Relaxed point defects in AgZn2GaS4 (I-42m)

Each is one defect in a periodic cell, named by the atoms that it adds and removes. Nearby atoms may have rearranged, and its site needn't be the most stable one. Unless it was free, the lattice is the bulk crystal's, which may come from another functional.

Ga in place of one Ag atom (Ag5Ga7S24Zn12, charge +2), loosely relaxed in r2SCAN:
48
Lattice="2.7765 -8.3295 -5.3195 2.7765 8.3295 -5.3195 8.3295 -2.7765 5.3195" pbc="T T T"
Zn 5.471 -2.791 -7.937
S 6.758 -4.315 -6.715
S 4.264 -1.273 -6.681
S 9.773 -1.298 -6.718
S 6.839 1.288 -6.65
S 4.265 4.232 -6.716
Ag 8.261 -2.807 -5.354
Ga 5.539 0.001 -5.27
Ag 2.785 2.748 -5.325
Ag 8.331 2.79 -5.266
Ga 5.53 -5.556 -5.25
S 12.512 -1.412 -4.064
S 6.853 -6.858 -3.957
S 9.797 -4.251 -3.951
S 4.132 6.946 -4.047
S 4.244 -4.256 -3.928
S 6.838 -1.296 -3.928
S 4.246 1.293 -3.896
S 9.881 1.252 -3.928
S 6.79 4.323 -3.915
Zn 8.313 -5.548 -2.659
Zn 2.793 -0.06 -2.681
Zn 8.343 -0.025 -2.676
Zn 5.546 -8.26 -2.64
Zn 2.835 -5.566 -2.632
Zn 5.566 -2.784 -2.643
Zn 11.088 -2.832 -2.638
Zn 5.543 2.781 -2.641
S 9.627 -7.044 -1.398
S 7.035 -4.082 -1.371
S 4.088 -1.469 -1.361
S 9.642 -1.498 -1.401
S 7.135 1.562 -1.425
S 1.361 1.361 -1.27
S 9.738 4.169 -1.282
Ga 8.32 -8.325 -0.077
Ga 2.784 -2.779 -0.07
Ag 5.625 0.071 -0.062
Ag 11.102 -5.555 -0.014
Ga 8.337 -2.78 -0.031
Ga 11.099 5.538 -0.013
Ga 8.331 2.778 0.068
S 7.042 -1.484 1.345
S 9.624 -4.054 1.361
S 9.626 1.457 1.384
Zn 8.405 -5.566 2.614
Zn 5.536 -2.712 2.613
Zn 8.278 -0.002 2.626

Ga in place of one Zn atom (Ag6Ga7S24Zn11, charge +1), loosely relaxed in r2SCAN:
48
Lattice="2.7765 -8.3295 -5.3195 2.7765 8.3295 -5.3195 8.3295 -2.7765 5.3195" pbc="T T T"
Zn 5.56 -2.797 -7.974
S 6.828 -4.272 -6.67
S 4.273 -1.288 -6.709
S 9.824 -1.287 -6.701
S 6.812 1.305 -6.71
S 4.294 4.224 -6.727
Ga 5.551 -5.591 -5.331
Ag 8.333 -2.776 -5.321
Ga 5.505 -0.007 -5.29
Ag 2.79 8.31 -5.32
S 6.848 -6.83 -3.94
S 4.227 -4.289 -3.92
S 9.843 -4.246 -3.95
S 6.829 -1.285 -3.946
S 12.432 -1.255 -3.932
S 4.252 1.299 -3.926
S 9.817 1.281 -3.95
S 6.844 4.252 -3.928
S 4.274 6.821 -3.939
Zn 5.582 -8.341 -2.701
Ga 2.784 -5.563 -2.661
Zn 8.352 -5.533 -2.682
Zn 2.76 0.003 -2.66
Zn 8.32 0 -2.66
Zn 5.555 -2.755 -2.622
Zn 11.099 -2.783 -2.632
Zn 5.547 2.776 -2.633
S 9.627 -7.035 -1.393
S 7.045 -4.067 -1.397
S 4.048 -1.489 -1.374
S 9.608 -1.494 -1.384
S 1.473 1.483 -1.381
S 7.048 1.49 -1.381
S 9.628 4.053 -1.368
Ga 8.323 -8.294 -0.033
Ag 5.563 -5.542 -0.006
Ag 11.1 -5.538 -0.015
Ga 2.809 -2.784 0.018
Ga 8.321 -2.78 0
Ag 5.558 0 -0.007
Ag 11.092 -0.013 -0.008
Ga 8.336 2.767 0.004
S 9.616 -4.067 1.378
S 7.041 -1.493 1.38
S 9.633 1.488 1.376
Zn 8.304 -5.543 2.627
Zn 8.333 0.001 2.64
Zn 5.566 -2.787 2.661

Ga in place of one Zn atom (Ag6Ga7S24Zn11, charge -1), relaxed in r2SCAN:
48
Lattice="2.7765 -8.3295 -5.3195 2.7765 8.3295 -5.3195 8.3295 -2.7765 5.3195" pbc="T T T"
Zn 5.571 -2.773 -8.001
Zn 8.342 -0.008 -7.965
S 4.261 -1.311 -6.726
S 9.8 -1.308 -6.725
S 6.945 1.107 -6.57
S 3.91 4.466 -6.453
Ga 5.667 -5.505 -5.415
Ag 8.314 -2.805 -5.345
Ga 5.614 -0.139 -5.298
Ga 11.063 -0.062 -5.294
Ag 8.302 2.751 -5.321
Ga 5.45 5.605 -5.316
Ag 2.756 2.65 -5.219
S 4.537 -4.019 -4.235
S 6.839 -6.849 -3.967
S 12.298 -1.356 -3.951
S 6.836 4.311 -4.023
S 9.763 -4.316 -3.929
S 6.938 -1.313 -3.86
S 4.328 1.199 -3.948
S 9.842 1.312 -3.925
S 4.248 6.924 -3.917
Zn 5.639 2.746 -2.778
Zn 5.634 -2.795 -2.652
Zn 11.071 -2.817 -2.69
Zn 2.798 -0.02 -2.662
Zn 8.283 5.563 -2.681
Zn 8.313 -5.616 -2.646
Ga 2.868 -5.324 -2.562
Zn 8.4 0.025 -2.644
Zn 11.014 2.873 -2.624
S 4.177 4.033 -1.529
S 9.582 -7.103 -1.356
S 7.055 -4.112 -1.351
S 4.047 -1.548 -1.399
S 9.619 -1.527 -1.36
S 1.536 1.503 -1.404
S 7.057 1.48 -1.399
S 9.53 4.133 -1.35
Ag 11.106 -11.03 -0.009
Ag 11.016 -5.547 -0.027
Ga 8.319 -2.79 0.007
Ag 5.539 -0.027 -0.045
Ga 8.308 2.773 0.009
S 9.599 -4.059 1.398
S 7.038 -1.491 1.379
S 9.589 1.494 1.403
Zn 8.326 -0.004 2.677

One Ag vacancy (Ag11Ga12S48Zn24, charge -1), relaxed in r2SCAN:
95
Lattice="-8.3295 -8.3295 -5.3195 8.3295 -8.3295 -5.3195 5.553 -5.553 10.6391" pbc="T T T"
S -1.393 -15.257 -9.375
Zn -0.027 -13.938 -8.044
S 1.299 -15.367 -6.7
S -1.274 -12.409 -6.723
S 4.284 -12.37 -6.697
Ga 0.004 -16.654 -5.34
Ag -2.778 -13.874 -5.327
Ag 2.792 -13.876 -5.333
Ga -5.588 -11.067 -5.298
Ga -0.001 -11.119 -5.336
Ga 5.604 -11.066 -5.347
Ag -2.788 -8.329 -5.32
Ag 2.789 -8.328 -5.317
S -6.915 -9.735 -4.058
S 4.265 -15.378 -3.932
S 1.284 -12.395 -3.94
S 6.843 -12.388 -3.936
S -1.288 -9.835 -3.947
S 4.283 -9.822 -3.94
S -4.275 -6.838 -3.938
S 1.28 -6.843 -3.933
Zn -0.01 -13.885 -2.655
Zn 5.557 -13.87 -2.663
Zn -2.793 -11.115 -2.659
Zn 2.789 -11.098 -2.678
Zn 8.376 -11.053 -2.727
Zn -5.6 -8.369 -2.718
Zn -0.013 -8.34 -2.655
Zn 5.614 -8.292 -2.723
Zn -2.794 -5.554 -2.662
Zn 2.779 -5.542 -2.658
Zn 2.773 -16.673 -2.649
S 4.065 -18.155 -1.381
S 1.49 -15.165 -1.376
S 7.051 -15.161 -1.377
S -1.497 -12.598 -1.374
S 4.054 -12.597 -1.374
S -4.074 -9.611 -1.393
S 1.493 -9.621 -1.381
S 7.049 -9.618 -1.386
S -1.496 -7.048 -1.375
S 4.081 -7.049 -1.404
S 1.497 -4.055 -1.383
Ga 2.827 -19.479 0.026
Ag 0.01 -16.663 0.016
Ag 5.559 -16.665 -0.001
Ga 2.769 -13.88 0.016
Ga 8.349 -13.877 0.001
Ag -5.544 -11.11 0.004
Ag 0.001 -11.105 0.008
Ag 5.565 -11.1 -0.01
Ga -2.785 -8.342 0.003
Ga 2.791 -8.323 -0.018
Ag 0.006 -5.547 -0.004
S 7.052 -18.158 1.378
S 4.06 -15.172 1.386
S 9.626 -15.16 1.397
S 1.476 -12.605 1.4
S 7.048 -12.597 1.381
S -1.512 -9.636 1.393
S 4.055 -9.619 1.378
S 9.609 -9.612 1.376
S 1.496 -7.057 1.377
S 7.039 -7.047 1.376
S 4.048 -4.059 1.375
Zn 2.762 -16.67 2.67
Zn 8.328 -16.67 2.653
Zn 5.549 -13.877 2.661
Zn 11.15 -13.923 2.726
Zn -0.059 -13.849 2.72
Zn -2.745 -11.17 2.727
Zn 2.764 -11.108 2.668
Zn 8.337 -11.108 2.672
Zn -0.012 -8.342 2.656
Zn 5.544 -8.33 2.66
Zn 2.77 -5.549 2.663
S 1.28 -15.374 3.933
S 6.84 -15.37 3.939
S 9.829 -12.387 3.941
S 1.275 -9.825 3.941
S 6.838 -9.817 3.943
S 4.263 -6.84 3.943
S 1.282 -4.251 3.924
S 4.271 -12.383 3.951
S -1.371 -12.482 4.061
Ga -0.036 -11.147 5.292
Ga 5.549 -11.09 5.34
Ag 2.77 -8.337 5.327
Ga 5.55 -5.558 5.339
S 4.271 -9.807 6.728
S 9.839 -9.842 6.694
S 6.844 -6.845 6.7
S 4.262 -4.271 6.704
Zn 5.519 -8.274 8.045
S 4.153 -6.952 9.375
